Relaxed structures from a DFT study of an O vacancy near the interface of Hf0.5Zr0.5O2/SiO2 on Si(001)

They can include metastable forms and reference structures, such as a clean host or a free molecule. Learned potentials proposed many of the starting structures, and made any amorphous part.

A periodic cell (H4Hf17O129Si122Zr16, charge -1, net moment 1 μB), relaxed in HSE06:
288
Lattice="10.8885 0 0 0 10.8885 0 1.0861 -0.355 38.0228" pbc="T T T"
O 2.862 2.73 0.199
Si 4.035 3.858 0.305
O 8.324 8.12 0.252
Si 9.466 9.273 0.274
Si 1.599 1.727 0.403
Si 2.013 7.057 0.376
Si 4.114 9.399 0.444
Si 7.211 6.97 0.508
Si 7.5 1.805 0.566
Si 9.175 3.576 0.622
Si 0.248 8.15 1.549
Si 2.829 0.06 1.628
Si 8.478 0.025 1.713
Si 5.675 2.785 1.672
Si 3.025 5.466 1.729
Si 0.103 2.754 1.847
Si 8.31 5.384 1.817
Si 5.639 8.191 1.757
Si 4.273 1.381 2.99
Si 9.791 6.796 3.005
Si 1.532 9.533 3.006
Si 1.557 4.154 3.07
Si 4.341 6.803 3.138
Si 7.038 9.574 3.053
Si 9.781 1.295 3.193
Si 6.928 4.104 3.174
Si 5.63 0.025 4.39
Si 2.927 2.742 4.382
Si 8.352 2.706 4.446
Si 0.215 5.485 4.445
Si 2.914 8.191 4.393
Si 8.407 8.167 4.374
Si 5.643 5.468 4.545
Si 0.254 10.836 4.496
Si 1.605 1.372 5.791
Si 6.983 1.361 5.787
Si 4.249 4.08 5.811
Si 9.734 4.09 5.781
Si 1.569 6.843 5.786
Si 7.059 6.838 5.81
Si 4.287 9.543 5.771
Si 9.736 9.497 5.802
Si 8.362 -0.005 7.119
Si 0.214 2.727 7.137
Si 5.636 2.727 7.143
Si 2.909 5.471 7.142
Si 5.662 8.19 7.143
Si 2.95 0.018 7.163
Si 8.393 5.448 7.168
Si 0.206 8.156 7.168
Si 4.313 1.378 8.53
Si 9.716 1.359 8.481
Si 1.561 4.113 8.498
Si 6.999 4.08 8.503
Si 4.295 6.808 8.498
Si 9.745 6.805 8.543
Si 1.571 9.527 8.503
Si 7.028 9.545 8.511
Si 11.056 -0.024 9.833
Si 2.953 2.783 9.843
Si 5.692 0.022 9.875
Si 8.347 2.704 9.858
Si 5.647 5.443 9.865
Si 11.097 5.439 9.892
Si 2.952 8.179 9.862
Si 8.367 8.174 9.883
Si 1.56 1.377 11.078
Si 9.684 4.08 11.204
Si 1.586 6.818 11.222
Si 6.987 6.811 11.227
Si 4.354 9.533 11.206
Si 7.026 1.356 11.294
Si 4.316 4.103 11.278
Si 9.706 9.534 11.271
Si 2.966 0.083 12.408
Si 11.06 2.649 12.441
Si 2.967 5.515 12.611
Si 8.336 5.457 12.581
Si 5.681 8.176 12.639
Si 11.109 8.169 12.581
Si 8.329 -0.044 12.7
Si 5.675 2.727 12.663
Si 1.532 4.038 13.713
Si 1.668 9.602 13.75
Si 4.277 1.309 13.936
Si 9.781 1.317 13.936
Si 9.73 6.812 13.934
Si 7.009 4.118 14.037
Si 4.256 6.916 14.059
Si 7.005 9.472 14.159
Si 2.623 2.516 15.077
Si 10.932 5.175 15.069
Si 0.558 0.176 15.17
Si 8.719 2.958 15.199
Si 3.28 8.774 15.226
Si 5.097 10.395 15.235
Si 5.851 5.762 15.33
Si 8.247 7.841 15.475
O 1.562 1.389 15.588
O 9.836 4.078 15.655
O 7.062 6.764 15.761
H 0.829 5.797 16.156
O 3.037 3.317 16.422
O 8.173 2.19 16.529
H 5.375 -0.064 16.634
O 11.216 10.252 16.573
O 5.119 5.409 16.737
O 2.499 8.664 16.691
O 8.921 8.092 16.954
Si 1.299 9.373 17.555
O 6.476 3.556 17.89
Si 7.858 2.724 18.029
Si 2.579 3.38 17.977
O 10.048 5.926 17.995
O 1.064 3.992 18.089
Si 5.315 4.649 18.146
Si 9.796 7.513 18.212
O 11.234 8.255 18.221
O 9.221 3.493 18.49
O 2.652 1.903 18.594
O 3.825 4.205 18.634
Si 10.499 4.509 18.666
O 1.985 10.269 18.706
O 7.447 1.52 18.992
O 5.939 5.568 19.316
Si 2.073 0.759 19.568
O 9.021 7.755 19.634
O 11.453 1.24 19.931
O 6.645 10.093 19.995
O 10.711 4.75 20.232
Si 7.524 0.554 20.28
O 9.12 0.26 20.439
Si 6.38 5.214 20.842
O 2.946 0.599 20.902
Si 10.372 1.022 21.09
O 7.823 4.56 21.101
Si 9.204 8.003 21.239
Hf 5.994 8.825 21.349
O 5.285 4.184 21.477
O 6.373 6.69 21.523
O 10.394 8.947 21.582
O 7.085 1.214 21.671
O 3.258 5.767 21.709
O 10.026 2.418 21.901
Zr 9.719 4.472 21.865
O 4.146 8.242 21.895
O 7.869 8.597 22.047
O 9.322 6.599 22.09
O 2.874 3.154 22.217
Si 3.898 4.383 22.25
O 1.556 7.693 22.188
O 10.986 0.274 22.386
Si 3.025 7.197 22.412
O 5.403 10.287 22.615
Hf 3.166 1.053 22.836
O 11.288 4.781 23.186
Zr 0.692 9.228 23.157
O 2.577 9.968 23.293
Zr 7.585 6.653 23.382
Hf 6.592 0.875 23.576
O 4.913 1.957 23.61
O 1.589 1.824 23.749
O 3.845 4.62 23.898
O 6.468 5.034 23.881
Hf 10.439 1.563 23.997
O 8.419 2.005 24.039
O 8.856 4.883 23.971
O 3.352 7.222 24.075
O 5.877 7.63 24.082
Hf 1.86 3.826 24.238
Zr 4.427 9.219 24.172
O 11.467 7.833 24.709
Zr 10.431 6.022 24.787
O 8.734 7.45 24.83
O 10.643 10.656 24.805
O 6.253 10.17 24.92
Hf 5.032 5.942 25.048
O 3.71 0.321 25.072
Zr 7.496 3.632 25.099
O 11.017 3.077 25.314
O 1.394 5.485 25.491
O 6.588 1.704 25.561
Zr 4.557 2.176 25.81
O 2.724 3.01 25.953
O 5.574 4.045 26.004
Hf 2.135 7.319 26.084
O 3.693 8.764 26.067
O 6.707 6.289 26.367
O 3.751 6.071 26.57
O 8.648 9.743 26.558
O 9.809 6.008 26.664
Hf 8.326 7.587 26.848
Zr 6.829 10.6 26.807
O 1.477 0.794 26.92
O 1.256 9.132 26.934
Hf 10.533 10.465 26.855
O 7.97 3.766 26.997
Zr 3.006 10.451 26.962
O 9.964 1.494 27.137
Hf 0.945 2.733 27.239
O 4.748 0.73 27.357
O 6.588 8.768 27.627
Zr 6.474 4.971 27.955
O 1.863 6.901 28.103
O 9.957 7.929 28.123
O 7.352 1.107 28.167
O 10.392 3.931 28.264
O 2.247 3.799 28.393
Hf 8.878 2.51 28.469
O 4.849 3.894 28.642
Zr 3.385 5.51 28.59
O 8.039 6.156 28.616
Hf 9.976 5.869 28.836
O 5.211 6.494 28.897
O 10.621 10.357 28.943
Zr 5.601 1.9 29.032
O 2.752 9.745 28.963
Zr 11.705 8.537 29.069
O 0.959 1.881 29.438
O 7.21 3.381 29.5
Hf 5.821 8.364 29.479
O 5.441 10.441 29.646
O 3.805 1.547 29.905
O 11.06 6.965 30.214
O 9.273 1.883 30.339
Hf 2.412 2.992 30.278
O 2.801 5.185 30.446
O 7.419 8.188 30.489
Hf 3.677 10.409 30.564
Zr 10.911 0.527 30.665
O 9.559 4.655 30.812
O 4.435 8.501 30.973
O 11.76 9.385 30.992
Zr 7.822 3.27 31.478
O 2.07 0.903 31.648
O 1.086 3.655 31.749
Si 10.602 4.477 32.025
Si 7.744 8.418 32.047
O 3.619 3.475 32.063
O 7.112 5.022 32.168
Hf 11.18 7.86 32.227
O 9.194 7.858 32.339
O 9.898 0.2 32.394
O 2.408 7.259 32.368
O 7.507 9.972 32.385
Si 5.063 2.765 32.478
Zr 2.556 5.199 32.541
O 7.727 1.709 32.657
O 11.256 5.801 32.673
O 3.366 9.954 32.772
O 4.387 1.286 32.938
O 6.532 7.647 32.892
Si 8.408 0.289 32.993
Si 2.909 0.608 33.035
O 4.753 6.022 33.04
Hf 4.072 8.016 33.031
O 9.799 3.598 33.168
Si 6.395 5.994 33.206
O 5.423 3.486 33.974
O 11.209 8.725 34.032
O 2.032 0.867 34.343
O 2.444 5.271 34.509
O 8.24 0.131 34.618
O 7.21 5.876 34.619
Si 10.015 3.462 34.811
O 3.438 7.684 34.913
O 11.53 2.899 35.189
O 8.817 2.541 35.349
Si 5.12 2.89 35.447
O 9.661 4.93 35.383
O 9.286 7.481 35.374
Si 1.998 1.989 35.514
O 3.5 2.618 35.475
Si 2.473 6.519 35.524
Si 10.777 8.163 35.461
Si 7.805 1.304 35.632
O 6.207 1.658 35.592
Si 8.512 6.076 35.57
O 11.861 7.037 35.868
O 10.802 9.247 36.712
O 5.45 3.838 36.75
O 1.903 1.262 36.972
O 2.907 5.933 36.988
O 8.134 0.834 37.141
O 7.895 6.004 37.077
H 10.741 3.653 37.32
H 5.852 9.616 37.261
O 4.111 7.918 38.009

A periodic cell (H4Hf17O129Si122Zr16, charge +2), relaxed in HSE06:
288
Lattice="10.8885 0 0 0 10.8885 0 1.0861 -0.355 38.0228" pbc="T T T"
Si 1.734 1.824 0.184
O 8.412 8.159 0.193
Si 9.53 9.334 0.236
Si 2.103 7.13 0.363
Si 4.239 9.448 0.402
Si 7.694 1.902 0.523
Si 7.275 7.046 0.505
Si 9.323 3.713 0.593
Si 4.315 4.006 0.638
Si 2.956 0.169 1.517
Si 0.337 8.231 1.511
Si 8.596 0.095 1.686
Si 0.306 2.874 1.73
Si 5.851 2.729 1.798
Si 8.402 5.469 1.804
Si 3.064 5.574 1.81
Si 5.741 8.277 1.763
Si 1.642 9.637 2.93
Si 4.357 1.39 3.023
Si 9.889 6.877 2.985
Si 7.151 9.653 3.046
Si 9.963 1.381 3.097
Si 1.656 4.205 3.11
Si 7.077 4.173 3.201
Si 4.466 6.89 3.159
Si 0.376 0.028 4.45
Si 5.735 0.056 4.407
Si 3.039 2.795 4.397
Si 8.522 2.763 4.41
Si 0.297 5.56 4.439
Si 8.515 8.241 4.362
Si 3.011 8.288 4.358
Si 5.755 5.526 4.547
Si 7.109 1.431 5.746
Si 1.707 1.427 5.787
Si 4.36 4.145 5.808
Si 9.845 4.153 5.782
Si 1.672 6.924 5.752
Si 7.169 6.905 5.799
Si 4.384 9.591 5.777
Si 9.851 9.579 5.766
Si 8.469 0.06 7.09
Si 0.32 2.785 7.129
Si 5.756 2.786 7.117
Si 3.007 5.545 7.114
Si 0.307 8.228 7.137
Si 5.76 8.238 7.137
Si 3.05 0.074 7.156
Si 8.491 5.508 7.156
Si 4.423 1.436 8.502
Si 9.81 1.421 8.466
Si 7.094 4.142 8.487
Si 1.665 4.181 8.471
Si 4.389 6.863 8.489
Si 9.846 6.873 8.513
Si 1.666 9.584 8.489
Si 7.131 9.607 8.479
Si 11.144 0.029 9.813
Si 5.792 0.073 9.846
Si 3.056 2.844 9.807
Si 8.434 2.763 9.838
Si 3.041 8.234 9.848
Si 0.305 5.501 9.858
Si 5.738 5.495 9.852
Si 8.46 8.232 9.853
Si 1.654 1.44 11.037
Si 9.769 4.151 11.166
Si 1.67 6.87 11.202
Si 7.081 6.873 11.201
Si 4.454 9.585 11.181
Si 9.789 9.586 11.249
Si 7.111 1.407 11.269
Si 4.404 4.152 11.257
Si 3.065 0.149 12.361
Si 11.133 2.707 12.387
Si 5.756 2.772 12.638
Si 8.432 5.525 12.555
Si 3.045 5.556 12.584
Si 5.768 8.219 12.621
Si 11.183 8.215 12.558
Si 8.402 0.001 12.676
Si 1.588 4.089 13.67
Si 1.763 9.656 13.677
Si 4.353 1.363 13.918
Si 9.858 1.377 13.884
Si 9.806 6.875 13.941
Si 7.103 4.169 13.986
Si 4.341 6.941 14.032
Si 7.077 9.524 14.147
Si 2.667 2.56 15.025
Si 0.631 0.219 15.084
Si 11.003 5.218 15.055
Si 8.797 3.011 15.16
Si 3.352 8.802 15.158
Si 5.157 10.437 15.212
Si 5.939 5.778 15.3
Si 8.297 7.895 15.481
O 1.632 1.416 15.57
O 9.911 4.119 15.657
O 7.118 6.807 15.751
H 0.895 5.826 16.154
O 3.043 3.43 16.348
O 11.226 10.23 16.444
O 8.211 2.242 16.479
H 5.423 -0.034 16.619
O 2.528 8.644 16.601
O 5.259 5.342 16.715
O 8.917 8.135 16.999
Si 1.311 9.356 17.416
Si 2.595 3.449 17.895
Si 7.917 2.689 18
O 6.477 3.43 18.004
O 10.042 5.958 18.024
O 1.087 4.056 18.086
Si 5.364 4.594 18.128
Si 9.831 7.55 18.213
O 11.277 8.263 18.164
O 2.643 1.942 18.442
O 9.24 3.513 18.485
O 3.848 4.221 18.602
Si 10.51 4.532 18.639
O 1.971 10.29 18.554
O 7.67 1.417 18.944
O 5.974 5.516 19.32
Si 2.046 0.785 19.361
O 9.153 7.808 19.702
O 11.44 1.283 19.81
O 6.75 10.059 20.006
O 10.698 4.731 20.232
Si 7.615 0.528 20.275
O 9.188 0.221 20.629
O 2.948 0.581 20.682
Si 6.334 5.149 20.852
Si 10.498 1.026 21.072
O 7.787 4.543 21.202
Si 9.224 7.996 21.31
Hf 5.996 8.757 21.267
O 5.223 4.121 21.473
O 7.061 1.262 21.602
O 6.287 6.617 21.557
Zr 9.711 4.46 21.837
O 3.224 5.757 21.77
O 10.287 9.013 21.854
O 10.098 2.381 21.951
O 4.161 8.229 22.008
O 7.815 8.481 22.048
O 2.74 3.155 22.081
O 9.36 6.574 22.14
Si 3.818 4.324 22.211
O 1.576 7.745 22.233
O 11.384 0.359 22.285
Si 3.025 7.187 22.469
Hf 2.916 1.074 22.564
O 5.514 10.171 22.573
O 11.242 4.789 23.223
Zr 0.754 9.267 23.229
Zr 7.534 6.578 23.352
O 2.682 10.049 23.394
Hf 6.519 0.855 23.455
O 4.677 1.742 23.493
O 1.631 1.877 23.879
O 3.811 4.459 23.898
O 6.417 4.95 23.897
Hf 10.459 1.605 23.981
O 8.815 4.858 24.002
O 8.404 1.964 24.064
O 3.328 7.153 24.139
O 5.861 7.538 24.165
Zr 4.494 9.201 24.198
Hf 1.79 3.868 24.299
O 10.646 -0.216 24.746
Zr 10.389 6.055 24.759
O 8.684 7.406 24.833
O 11.471 7.862 24.774
O 6.412 10.11 24.805
Zr 7.48 3.586 25.086
Hf 4.988 5.866 25.056
O 3.984 0.145 25.367
O 10.953 3.041 25.369
O 6.447 1.683 25.459
O 1.325 5.49 25.536
Zr 4.414 2.207 25.609
O 2.638 3.073 26.042
O 5.533 3.97 26.015
Hf 2.15 7.292 26.122
O 3.705 8.692 26.151
O 6.66 6.238 26.401
O 8.729 9.663 26.52
O 3.727 5.955 26.617
Zr 6.991 10.555 26.639
O 9.749 5.955 26.654
Hf 8.309 7.511 26.827
Hf 10.609 10.426 26.808
O 1.487 0.741 26.873
O 7.897 3.708 27.031
O 1.292 9.093 26.997
Zr 3.048 10.422 27.06
O 9.943 1.417 27.173
Hf 0.95 2.677 27.3
O 4.376 1.25 27.492
O 6.566 8.805 27.541
Zr 6.428 4.946 27.954
O 7.214 1.083 28.101
O 9.943 7.847 28.137
O 1.888 6.856 28.173
O 10.351 3.854 28.284
Hf 8.806 2.452 28.407
O 2.199 3.741 28.55
O 4.855 3.775 28.601
Zr 3.337 5.429 28.627
O 8.01 6.068 28.644
Hf 9.954 5.812 28.816
O 5.162 6.469 28.924
O 10.581 10.309 28.904
Zr 5.487 1.825 29.026
Zr 11.654 8.486 29.092
O 2.659 9.766 29.083
Hf 5.744 8.379 29.375
O 1.07 1.759 29.479
O 5.272 10.468 29.455
O 7.118 3.258 29.596
O 11.056 6.872 30.224
O 9.312 1.92 30.284
O 4.009 1.597 30.397
Hf 2.415 2.91 30.447
O 7.363 8.256 30.361
Zr 10.832 0.467 30.634
O 3.009 4.974 30.57
Hf 3.618 10.407 30.65
O 9.501 4.671 30.829
O 4.5 8.588 31.002
O 11.611 9.35 31.006
Zr 7.951 3.267 31.438
O 0.999 3.673 31.742
O 1.891 0.833 31.76
Si 7.639 8.377 31.943
Si 10.53 4.482 32.052
Hf 11.073 7.83 32.226
O 9.662 0.195 32.292
O 7.406 1.626 32.349
O 6.905 4.763 32.252
O 2.376 7.26 32.282
O 9.094 7.841 32.252
O 7.299 9.888 32.387
O 3.462 3.429 32.543
Zr 2.433 5.25 32.571
O 11.151 5.786 32.746
O 6.459 7.51 32.722
O 3.186 9.842 32.751
Si 8.168 0.278 32.875
Hf 4.057 7.955 33.014
O 9.622 3.555 33.096
O 4.672 5.96 33.121
Si 2.448 0.309 33.226
Si 6.309 5.911 33.197
O 3.772 1.145 33.685
Si 3.582 2.724 33.965
O 11.17 8.685 33.999
O 1.356 0.417 34.405
O 8.055 0.221 34.511
O 2.397 5.402 34.507
O 7.141 5.91 34.596
O 2.212 2.837 34.814
Si 9.533 3.398 34.765
O 4.741 3.285 34.93
O 3.408 7.782 34.889
O 8.102 2.745 35.076
O 10.667 2.377 35.317
O 9.501 4.888 35.344
O 9.278 7.473 35.324
Si 1.256 1.698 35.416
Si 10.752 8.184 35.464
Si 8.434 6.118 35.569
Si 2.472 6.616 35.555
Si 7.707 1.28 35.661
O 11.859 7.102 35.926
O 6.123 1.397 36.059
Si 5.282 2.739 36.323
O 10.784 9.325 36.651
O 1.87 1.25 36.862
O 8.496 0.98 37.019
O 2.988 6.003 36.97
O 6.014 3.92 37.145
O 7.869 6.111 37.079
H 5.991 9.607 37.198
H 10.823 3.825 37.275
O 4.185 2.471 37.634
O 4.233 7.958 37.985

A periodic cell (H4Hf17O129Si122Zr16, charge -2), relaxed in HSE06:
288
Lattice="10.8885 0 0 0 10.8885 0 1.0861 -0.355 38.0228" pbc="T T T"
O 2.861 2.727 0.186
O 8.325 8.112 0.238
Si 4.035 3.853 0.319
Si 9.465 9.268 0.289
Si 1.601 1.724 0.419
Si 2.014 7.056 0.394
Si 7.212 6.967 0.523
Si 4.115 9.393 0.466
Si 7.499 1.801 0.59
Si 9.173 3.569 0.644
Si 2.828 0.057 1.645
Si 0.247 8.147 1.565
Si 8.477 0.017 1.73
Si 5.671 2.782 1.688
Si 3.024 5.461 1.743
Si 8.309 5.381 1.832
Si 5.641 8.185 1.775
Si 0.105 2.748 1.863
Si 4.271 1.379 3.008
Si 9.79 6.793 3.022
Si 1.53 9.531 3.023
Si 1.557 4.151 3.088
Si 7.038 9.569 3.074
Si 9.782 1.288 3.21
Si 6.923 4.103 3.191
Si 4.34 6.798 3.156
Si 5.63 0.023 4.404
Si 2.926 2.739 4.397
Si 2.912 8.189 4.403
Si 8.409 8.163 4.39
Si 8.35 2.702 4.452
Si 0.214 5.483 4.458
Si 0.254 10.832 4.512
Si 5.641 5.465 4.561
Si 1.605 1.37 5.806
Si 6.984 1.36 5.798
Si 4.248 4.076 5.826
Si 9.731 4.086 5.791
Si 1.569 6.841 5.797
Si 7.059 6.835 5.824
Si 4.284 9.54 5.782
Si 9.737 9.492 5.817
Si 8.362 -0.006 7.12
Si 0.211 2.725 7.139
Si 5.637 2.723 7.147
Si 2.908 5.47 7.144
Si 5.66 8.189 7.146
Si 2.951 0.015 7.169
Si 8.393 5.444 7.171
Si 0.208 8.152 7.173
Si 4.313 1.375 8.534
Si 9.714 1.359 8.482
Si 1.558 4.112 8.498
Si 6.998 4.077 8.505
Si 4.292 6.808 8.499
Si 9.744 6.802 8.546
Si 1.572 9.523 8.507
Si 7.027 9.544 8.511
Si 11.054 -0.025 9.821
Si 8.347 2.704 9.849
Si 2.952 2.783 9.831
Si 5.693 0.019 9.867
Si 5.645 5.441 9.854
Si 11.096 5.437 9.884
Si 2.954 8.178 9.855
Si 8.366 8.173 9.871
Si 1.559 1.376 11.065
Si 9.682 4.079 11.195
Si 1.586 6.817 11.213
Si 6.987 6.81 11.214
Si 4.357 9.528 11.2
Si 7.027 1.355 11.283
Si 4.315 4.102 11.266
Si 9.704 9.534 11.259
Si 2.966 0.083 12.384
Si 11.059 2.646 12.419
Si 5.674 2.727 12.642
Si 2.968 5.514 12.594
Si 8.335 5.457 12.558
Si 5.682 8.172 12.621
Si 11.107 8.171 12.563
Si 8.331 -0.046 12.683
Si 1.53 4.036 13.694
Si 1.668 9.604 13.731
Si 4.273 1.312 13.913
Si 9.782 1.318 13.919
Si 9.727 6.812 13.914
Si 7.01 4.119 14.014
Si 4.256 6.917 14.043
Si 7.007 9.469 14.139
Si 10.928 5.173 15.043
Si 0.56 0.181 15.148
Si 2.621 2.516 15.053
Si 8.72 2.964 15.174
Si 3.282 8.778 15.201
Si 5.095 10.395 15.205
Si 5.855 5.763 15.307
Si 8.245 7.839 15.453
O 1.563 1.391 15.584
O 9.835 4.08 15.652
O 7.062 6.763 15.759
H 0.821 5.795 16.135
O 3.04 3.313 16.407
O 8.17 2.2 16.514
H 5.372 -0.065 16.606
O 11.217 10.26 16.561
O 5.131 5.399 16.723
O 2.505 8.671 16.679
O 8.919 8.091 16.943
Si 1.302 9.378 17.532
O 6.478 3.55 17.912
Si 7.865 2.723 18.014
Si 2.584 3.38 17.956
O 10.052 5.931 17.999
O 1.069 3.992 18.085
Si 5.316 4.649 18.132
Si 9.8 7.52 18.193
O 11.236 8.262 18.21
O 9.225 3.492 18.487
O 2.656 1.907 18.589
O 3.826 4.206 18.623
Si 10.503 4.508 18.651
O 1.98 10.27 18.7
O 7.471 1.513 18.982
O 5.931 5.57 19.312
Si 2.073 0.761 19.554
O 9.03 7.762 19.627
O 11.455 1.246 19.929
O 6.65 10.096 19.993
O 10.711 4.743 20.224
Si 7.531 0.556 20.274
O 9.125 0.254 20.449
Si 6.375 5.214 20.833
O 2.943 0.605 20.895
Si 10.379 1.024 21.087
O 7.82 4.564 21.103
Si 9.207 8.003 21.23
Hf 5.995 8.824 21.339
O 5.283 4.185 21.478
O 6.368 6.688 21.522
O 10.39 8.949 21.595
O 7.089 1.219 21.664
O 3.258 5.771 21.718
O 10.028 2.418 21.903
Zr 9.719 4.475 21.852
O 4.145 8.246 21.894
O 7.868 8.591 22.039
O 9.324 6.6 22.084
O 2.868 3.161 22.216
O 1.557 7.697 22.194
Si 3.898 4.385 22.252
O 10.999 0.279 22.384
Si 3.027 7.203 22.416
O 5.419 10.281 22.61
Hf 3.164 1.058 22.824
O 11.284 4.786 23.185
Zr 0.694 9.234 23.159
O 2.581 9.975 23.294
Zr 7.584 6.653 23.374
Hf 6.597 0.877 23.568
O 4.918 1.958 23.59
O 1.592 1.828 23.754
O 3.847 4.616 23.903
O 6.466 5.036 23.881
Hf 10.44 1.567 23.992
O 8.42 2.006 24.039
O 8.853 4.888 23.972
O 3.353 7.227 24.079
O 5.88 7.631 24.083
Hf 1.855 3.833 24.235
Zr 4.432 9.229 24.177
O 11.466 7.843 24.715
O 10.641 -0.227 24.807
Zr 10.428 6.029 24.784
O 8.731 7.455 24.828
O 6.261 10.174 24.921
Hf 5.034 5.948 25.048
O 3.725 0.322 25.072
Zr 7.493 3.632 25.096
O 11.01 3.08 25.313
O 1.391 5.495 25.488
O 6.579 1.714 25.554
Zr 4.535 2.187 25.78
O 2.706 3.029 25.96
O 5.576 4.058 26.009
Hf 2.137 7.329 26.085
O 3.699 8.768 26.073
O 6.705 6.299 26.37
O 3.75 6.074 26.572
O 8.642 9.754 26.568
O 9.807 6.016 26.663
Hf 8.325 7.597 26.845
Zr 6.812 10.61 26.811
O 1.476 0.8 26.926
O 1.261 9.139 26.94
Hf 10.534 10.468 26.858
O 7.971 3.77 26.997
Zr 3.022 10.469 26.962
O 9.964 1.499 27.146
Hf 0.942 2.736 27.236
O 4.763 0.776 27.375
O 6.584 8.774 27.633
Zr 6.476 4.971 27.947
O 1.868 6.901 28.107
O 9.96 7.935 28.122
O 7.349 1.122 28.169
O 10.392 3.939 28.266
O 2.245 3.796 28.401
Hf 8.878 2.518 28.474
O 4.855 3.857 28.622
Zr 3.379 5.503 28.585
O 8.038 6.16 28.615
Hf 9.975 5.877 28.835
O 5.21 6.48 28.903
O 10.622 10.359 28.947
O 2.755 9.751 28.97
Zr 5.604 1.9 29.053
Zr 11.709 8.542 29.072
O 0.957 1.883 29.448
O 7.205 3.382 29.506
Hf 5.814 8.361 29.478
O 5.447 10.452 29.658
O 3.81 1.549 29.919
O 11.062 6.967 30.212
O 9.272 1.882 30.341
Hf 2.41 2.992 30.287
O 2.815 5.178 30.448
O 7.41 8.19 30.49
Hf 3.676 10.409 30.573
Zr 10.909 0.526 30.671
O 9.559 4.655 30.816
O 4.436 8.503 30.976
O 11.761 9.385 30.997
Zr 7.826 3.267 31.486
O 2.067 0.901 31.653
O 1.087 3.66 31.753
Si 10.601 4.479 32.032
Si 7.741 8.415 32.048
O 3.619 3.469 32.071
O 7.106 5.017 32.17
Hf 11.18 7.862 32.236
O 9.193 7.855 32.328
O 9.895 0.198 32.398
O 2.411 7.256 32.367
O 7.507 9.969 32.391
Si 5.06 2.754 32.486
Zr 2.558 5.197 32.551
O 7.726 1.704 32.66
O 11.256 5.804 32.676
O 3.357 9.947 32.776
O 4.386 1.272 32.934
O 6.532 7.642 32.895
Si 8.407 0.285 33.003
Si 2.904 0.602 33.044
O 4.753 6.019 33.045
Hf 4.071 8.012 33.04
O 9.8 3.598 33.172
Si 6.395 5.989 33.214
O 5.426 3.472 33.977
O 11.199 8.727 34.035
O 2.029 0.862 34.35
O 2.45 5.272 34.512
O 8.239 0.127 34.626
O 7.211 5.871 34.622
Si 10.016 3.459 34.821
O 3.436 7.682 34.913
O 11.532 2.896 35.188
O 8.814 2.537 35.344
O 9.659 4.928 35.386
O 9.282 7.478 35.369
Si 1.998 1.984 35.526
O 3.501 2.614 35.466
Si 5.122 2.885 35.459
Si 2.472 6.518 35.536
Si 10.771 8.163 35.469
Si 7.806 1.299 35.648
O 6.208 1.65 35.594
Si 8.51 6.074 35.584
O 11.855 7.03 35.854
O 10.805 9.241 36.718
O 5.451 3.834 36.755
O 1.905 1.258 36.979
O 2.903 5.938 36.996
O 7.892 6.002 37.085
O 8.14 0.836 37.152
H 10.727 3.637 37.332
H 5.852 9.611 37.28
O 4.115 7.912 38.012
